Relaxed structures from a DFT study of these cases:
- the reaction Zn* + PMe3(g) → Zn(PMe3)* at a top Zn atom (originally bonded to 4 Cl) on δ-ZnCl2(100)
- the reaction Zn(PMe3)* + 2 Cl* → Zn vacancy + ZnCl2(PMe3)(g) at a top Zn atom (originally bonded to 4 Cl) on δ-ZnCl2(100)
- the reaction Zn* + 2 Cl* → Zn vacancy + ZnCl2(g) at a top Zn atom (originally bonded to 4 Cl) on δ-ZnCl2(100)
- the reaction Zn* + 2 Cl* + PMe3(g) → Zn vacancy + ZnCl2(PMe3)(g) at a top Zn atom (originally bonded to 4 Cl) on δ-ZnCl2(100)
- the vacancy left by removing a top Zn atom (originally bonded to 4 Cl) and 2 Cl on δ-ZnCl2(100)
- the etch reaction ZnCl2(s) + PMe3(g) → ZnCl2(PMe3)(g) of bulk ZnCl2 (Pna21)
- a top Zn atom (originally bonded to 4 Cl) carrying 1 PMe3 on δ-ZnCl2(100)

They can include metastable forms and reference structures, such as a clean host or a free molecule. Learned potentials proposed many of the starting structures, and made any amorphous part.

A slab (C3Cl48H9PZn24), relaxed in r2SCAN+rVV10 with the first 25 atoms held:
85
Lattice="14.2558 0 0 6.3256 12.7756 0 0 0 30" pbc="T T F"
Cl 6.195 4.799 6
Cl 2.006 2.344 6.452
Cl 12.91 4.214 7.251
Cl 17.442 6.959 7.283
Cl 15.6 10.086 7.442
Zn 5.166 5.854 7.519
Cl 10.482 6.869 7.508
Cl 8.412 10.094 7.647
Cl 7.174 0.684 7.755
Zn 14.795 3.113 7.762
Cl 14.066 0.387 8.644
Zn 17.054 8.763 8.643
Zn 15.07 12.024 8.582
Zn 12.102 5.801 8.713
Zn 9.831 8.683 8.748
Cl 10.554 0.621 8.873
Cl 4.771 3.65 9.021
Cl 8.427 3.988 9.052
Cl 6.236 7.026 9.148
Cl 18.858 10.069 9.106
Zn 7.963 11.846 9.054
Zn 6.776 2.445 9.185
Cl 13.71 7.322 9.242
Cl 11.514 10.148 9.256
Cl 3.399 0.429 9.473
Zn 18.57 12.203 9.758
Cl 15.348 3.519 9.912
Zn 3.106 2.535 10.239
Zn 7.907 5.89 10.188
Zn 13.248 9.256 10.393
Cl 11.507 4.502 10.491
Cl 16.608 7.687 10.626
Cl 14.704 11.044 10.588
Cl 9.361 7.566 10.693
Cl 7.634 10.687 10.99
Cl 6.272 1.272 11.063
Cl 18.694 12.589 12.003
Cl 7.082 5.146 12.186
Cl 9.4 2.264 12.321
Cl 14.536 5.637 12.349
Cl 5.49 8.452 12.271
Cl 3.527 3.036 12.432
Zn 12.388 4.971 12.522
Zn 17.523 8.188 12.627
Cl 13.342 8.963 12.642
Zn 8.647 11.358 12.923
Cl 10.859 11.736 12.921
Zn 7.327 1.602 13.026
Cl 1.098 0.418 13.485
Cl 16.474 9.99 13.518
Cl 10.971 6.401 13.579
Cl 12.639 3.103 13.798
Zn 18.091 11.51 13.927
Cl 13.938 12.378 14.016
Zn 2.61 1.953 14.22
Cl 3.234 6.526 14.187
Cl 8.543 9.452 14.185
Zn 10.551 2.378 14.255
Zn 6.446 8.644 14.297
Zn 7.585 4.828 14.39
Zn 15.43 5.583 14.426
Zn 12.42 7.926 14.428
Cl 6.294 2.927 14.57
Zn 11.831 11.893 15.09
Cl 10.903 0.386 15.314
Cl 5.305 10.396 15.293
Cl 15.795 3.595 15.448
Cl 9.433 3.985 15.484
Cl 6.753 6.671 15.47
Cl 14.027 6.871 15.698
Cl 11.534 9.504 15.739
Cl 3.823 0.821 15.752
H 15.027 11.31 16.599
H 7.905 1.32 16.753
P 12.868 12.169 17.206
H 14.002 10.046 17.3
C 14.311 11.086 17.391
C 7.182 1.059 17.526
H 6.365 1.78 17.488
H 14.787 11.246 18.361
H 7.667 1.099 18.504
H 11.419 10.778 18.528
C 11.796 11.796 18.622
H 10.949 12.482 18.621
H 12.344 11.896 19.561

A slab (C3Cl48H9PZn24), relaxed in r2SCAN+rVV10 with the first 25 atoms held:
85
Lattice="14.2558 0 0 6.3256 12.7756 0 0 0 30" pbc="T T F"
Cl 6.195 4.799 6
Cl 2.006 2.344 6.452
Cl 12.91 4.214 7.251
Cl 17.442 6.959 7.283
Cl 15.6 10.086 7.442
Zn 5.166 5.854 7.519
Cl 10.482 6.869 7.508
Cl 8.412 10.094 7.647
Cl 7.174 0.684 7.755
Zn 14.795 3.113 7.762
Cl 14.066 0.387 8.644
Zn 17.054 8.763 8.643
Zn 15.07 12.024 8.582
Zn 12.102 5.801 8.713
Zn 9.831 8.683 8.748
Cl 10.554 0.621 8.873
Cl 4.771 3.65 9.021
Cl 8.427 3.988 9.052
Cl 6.236 7.026 9.148
Cl 18.858 10.069 9.106
Zn 7.963 11.846 9.054
Zn 6.776 2.445 9.185
Cl 13.71 7.322 9.242
Cl 11.514 10.148 9.256
Cl 3.399 0.429 9.473
Zn 18.569 12.203 9.759
Cl 15.348 3.522 9.911
Zn 3.105 2.535 10.24
Zn 7.908 5.891 10.187
Zn 13.25 9.256 10.39
Cl 11.506 4.504 10.493
Cl 16.609 7.684 10.625
Cl 14.708 11.042 10.588
Cl 9.363 7.566 10.694
Cl 7.635 10.69 10.993
Cl 6.269 1.27 11.06
Cl 18.692 12.577 12.006
Cl 7.081 5.145 12.184
Cl 9.396 2.261 12.315
Cl 5.492 8.451 12.268
Cl 3.519 3.023 12.437
Cl 14.532 5.645 12.351
Zn 12.386 4.971 12.525
Zn 17.527 8.179 12.626
Cl 13.323 8.976 12.641
Zn 8.641 11.356 12.931
Cl 10.851 11.748 12.934
Zn 7.324 1.598 13.023
Cl 1.09 0.408 13.511
Cl 16.471 9.973 13.526
Cl 10.974 6.397 13.593
Cl 12.637 3.098 13.794
Zn 18.085 11.499 13.929
Cl 13.936 12.374 14.008
Zn 2.607 1.945 14.233
Zn 10.549 2.372 14.247
Cl 3.246 6.509 14.177
Cl 8.546 9.44 14.177
Zn 6.447 8.636 14.296
Zn 7.581 4.823 14.387
Zn 15.435 5.585 14.425
Zn 12.423 7.928 14.432
Cl 6.289 2.923 14.565
Zn 11.828 11.895 15.097
Cl 10.896 0.38 15.309
Cl 5.308 10.39 15.29
Cl 15.783 3.595 15.447
Cl 9.425 3.971 15.482
Cl 6.751 6.664 15.471
Cl 14.048 6.895 15.695
Cl 11.534 9.504 15.744
Cl 3.826 0.827 15.769
H 15.043 11.321 16.547
H 7.911 1.324 16.739
P 12.893 12.164 17.2
H 14.044 10.049 17.271
C 14.348 11.091 17.354
C 7.197 1.058 17.518
H 6.375 1.773 17.489
H 14.845 11.253 18.313
H 7.691 1.1 18.491
H 11.487 10.747 18.537
C 11.85 11.77 18.631
H 10.993 12.443 18.647
H 12.411 11.873 19.562

A slab (C3Cl48H9PZn24), relaxed in r2SCAN+rVV10 with the first 25 atoms held:
85
Lattice="14.2558 0 0 6.3256 12.7756 0 0 0 30" pbc="T T F"
Cl 6.195 4.799 6
Cl 2.006 2.344 6.452
Cl 12.91 4.214 7.251
Cl 17.442 6.959 7.283
Cl 15.6 10.086 7.442
Zn 5.166 5.854 7.519
Cl 10.482 6.869 7.508
Cl 8.412 10.094 7.647
Cl 7.174 0.684 7.755
Zn 14.795 3.113 7.762
Cl 14.066 0.387 8.644
Zn 17.054 8.763 8.643
Zn 15.07 12.024 8.582
Zn 12.102 5.801 8.713
Zn 9.831 8.683 8.748
Cl 10.554 0.621 8.873
Cl 4.771 3.65 9.021
Cl 8.427 3.988 9.052
Cl 6.236 7.026 9.148
Cl 18.858 10.069 9.106
Zn 7.963 11.846 9.054
Zn 6.776 2.445 9.185
Cl 13.71 7.322 9.242
Cl 11.514 10.148 9.256
Cl 3.399 0.429 9.473
Zn 18.566 12.204 9.764
Cl 15.323 3.51 9.911
Zn 3.095 2.546 10.205
Zn 7.938 5.911 10.165
Zn 13.261 9.26 10.378
Cl 11.456 4.555 10.514
Cl 16.604 7.699 10.629
Cl 14.69 11.074 10.592
Cl 9.369 7.605 10.697
Cl 7.521 10.664 10.945
Cl 6.277 1.325 11.149
Cl 18.735 12.55 12.014
Cl 7.237 5.222 12.213
Cl 14.533 5.645 12.328
Cl 5.487 8.413 12.27
Cl 3.512 3.138 12.368
Cl 9.284 1.972 12.494
Zn 12.372 5.007 12.54
Zn 17.51 8.195 12.638
Cl 13.375 8.984 12.614
Zn 8.588 11.332 12.805
Cl 10.797 11.631 12.845
Zn 7.151 1.525 13.268
Cl 1.145 0.389 13.539
Cl 16.461 9.992 13.531
Cl 11.06 6.515 13.629
Cl 12.614 3.064 13.684
Zn 18.071 11.512 13.946
Zn 2.633 2.016 14.128
Cl 8.57 9.43 14.103
Cl 3.268 6.49 14.158
Zn 10.56 2.334 14.302
Zn 6.457 8.601 14.281
Zn 7.767 4.911 14.41
Zn 15.491 5.501 14.373
Zn 12.68 7.875 14.465
Cl 6.35 3.171 14.636
Cl 13.463 12.5 14.633
Zn 11.252 11.652 15.132
Cl 5.311 10.342 15.276
Cl 10.978 0.361 15.376
Cl 15.714 3.512 15.403
Cl 9.602 4.058 15.488
Cl 6.891 6.735 15.529
Cl 4.105 1.223 15.588
Cl 14.101 6.637 15.755
Cl 12.401 9.566 15.883
H 7.579 11.585 16.225
H 9.014 8.918 16.751
H 1.942 0.253 16.985
P 9.828 11.187 17.015
C 8.18 11.946 17.058
C 9.517 9.474 17.541
H 10.459 8.981 17.767
H 7.684 11.681 17.994
H 4.51 0.194 18.297
H 8.885 9.488 18.431
C 10.691 11.9 18.45
H 11.665 11.424 18.559
H 10.108 11.739 19.36
